Relaxed structures from a DFT study of RuO4 adsorbed on bare Cu(111)

They can include metastable forms and reference structures, such as a clean host or a free molecule. Learned potentials proposed many of the starting structures, and made any amorphous part.

A slab (64 Cu, 4 O and 1 Ru atoms), relaxed in rev-vdW-DF2 with the first 32 atoms held:
69
Lattice="10.204 0 0 -5.102 8.8369 0 0 0 23.3059" pbc="T T F"
Cu 0 1.473 5.066
Cu 2.551 1.473 5.066
Cu 5.102 1.473 5.066
Cu 7.653 1.473 5.066
Cu -1.276 3.682 5.066
Cu 1.276 3.682 5.066
Cu 3.826 3.682 5.066
Cu 6.378 3.682 5.066
Cu -2.551 5.891 5.066
Cu 0 5.891 5.066
Cu 2.551 5.891 5.066
Cu 5.102 5.891 5.066
Cu -3.826 8.1 5.066
Cu -1.276 8.1 5.066
Cu 1.276 8.1 5.066
Cu 3.826 8.1 5.066
Cu 1.276 0.737 7.15
Cu 3.826 0.737 7.15
Cu 6.378 0.737 7.15
Cu 8.928 0.737 7.15
Cu 0 2.946 7.15
Cu 2.551 2.946 7.15
Cu 5.102 2.946 7.15
Cu 7.653 2.946 7.15
Cu -1.276 5.155 7.15
Cu 1.276 5.155 7.15
Cu 3.826 5.155 7.15
Cu 6.378 5.155 7.15
Cu -2.551 7.364 7.15
Cu 0 7.364 7.15
Cu 2.552 7.364 7.15
Cu 5.102 7.364 7.15
Cu 2.544 0.006 9.232
Cu 7.618 0.009 9.23
Cu 10.181 0.013 9.198
Cu 1.251 2.236 9.231
Cu 3.801 2.219 9.204
Cu 6.362 2.218 9.208
Cu 8.903 2.235 9.23
Cu -2.559 4.437 9.241
Cu -0.023 4.408 9.204
Cu 2.52 4.437 9.236
Cu 5.081 4.437 9.204
Cu -1.314 6.649 9.208
Cu 3.791 6.635 9.231
Cu 6.369 6.631 9.232
Cu 1.273 6.652 9.204
Cu -0.02 8.834 9.241
Cu -0.026 5.906 11.092
Cu 5.077 1.522 11.248
Cu 6.322 3.679 11.248
Cu -0.03 1.47 11.273
Cu 2.524 1.488 11.26
Cu 7.626 1.488 11.26
Cu 1.269 3.632 11.349
Cu 3.831 3.68 11.251
Cu 2.59 5.923 11.348
Cu 5.074 5.907 11.26
Cu -3.873 8.127 11.272
Cu 3.815 8.127 11.273
Cu -1.321 3.63 11.351
Cu -2.644 5.92 11.36
Cu -1.346 8.166 11.36
Cu 1.297 8.167 11.351
O -1.377 5.114 12.7
O 1.363 5.105 12.709
O -0.015 7.474 12.701
Ru -0.008 5.897 13.776
O 0.018 5.882 15.447

A slab (64 Cu, 4 O and 1 Ru atoms), relaxed in vdW-DF2 with the first 32 atoms held:
69
Lattice="10.6168 0 0 -5.3084 9.1944 0 0 0 24.2489" pbc="T T F"
Cu 0 1.533 5.271
Cu 2.655 1.533 5.271
Cu 5.308 1.533 5.271
Cu 7.963 1.533 5.271
Cu -1.327 3.831 5.271
Cu 1.327 3.831 5.271
Cu 3.981 3.831 5.271
Cu 6.636 3.831 5.271
Cu -2.655 6.13 5.271
Cu 0 6.13 5.271
Cu 2.655 6.13 5.271
Cu 5.308 6.13 5.271
Cu -3.981 8.428 5.271
Cu -1.327 8.428 5.271
Cu 1.327 8.428 5.271
Cu 3.981 8.428 5.271
Cu 1.327 0.766 7.439
Cu 3.981 0.766 7.439
Cu 6.636 0.766 7.439
Cu 9.289 0.766 7.439
Cu 0 3.065 7.439
Cu 2.655 3.065 7.439
Cu 5.308 3.065 7.439
Cu 7.963 3.065 7.439
Cu -1.327 5.363 7.439
Cu 1.327 5.363 7.439
Cu 3.981 5.363 7.439
Cu 6.636 5.363 7.439
Cu -2.655 7.662 7.439
Cu 0 7.662 7.439
Cu 2.655 7.662 7.439
Cu 5.308 7.662 7.439
Cu 7.93 0.001 9.608
Cu 10.601 0.009 9.558
Cu -1.344 2.326 9.608
Cu 1.312 2.325 9.608
Cu 3.963 2.302 9.568
Cu 6.631 2.301 9.572
Cu -2.65 4.612 9.628
Cu -0.014 4.569 9.56
Cu 2.627 4.614 9.621
Cu 5.296 4.612 9.568
Cu -3.976 6.889 9.611
Cu -1.367 6.918 9.562
Cu 1.344 6.922 9.56
Cu 3.951 6.895 9.608
Cu -2.646 9.193 9.611
Cu -0.011 9.183 9.628
Cu -0.017 6.139 11.45
Cu -0.018 1.513 11.734
Cu 2.638 1.54 11.718
Cu 7.949 1.54 11.717
Cu 5.295 1.586 11.699
Cu 4.007 3.817 11.702
Cu 6.582 3.816 11.699
Cu 5.293 6.14 11.718
Cu -4.025 8.453 11.734
Cu 3.991 8.454 11.734
Cu -1.371 3.722 11.854
Cu 1.337 3.723 11.851
Cu -2.784 6.17 11.866
Cu 2.753 6.176 11.85
Cu -1.426 8.52 11.866
Cu 1.399 8.522 11.854
O -1.4 5.325 13.12
O 1.409 5.316 13.126
O -0.003 7.746 13.121
Ru 0.004 6.128 14.231
O 0.043 6.106 15.924

The free adsorbate (4 O and 1 Ru atoms), relaxed in rev-vdW-DF2:
5
pbc="F F F"
Ru 0 0 0
O -1.202 -0.635 -1.014
O 1.485 0.007 -0.819
O -0.411 1.586 0.439
O 0.127 -0.958 1.394

The free adsorbate (4 O and 1 Ru atoms), relaxed in vdW-DF2:
5
pbc="F F F"
Ru 0 0 0
O -1.22 -0.644 -1.03
O 1.508 0.007 -0.831
O -0.417 1.61 0.446
O 0.129 -0.972 1.415
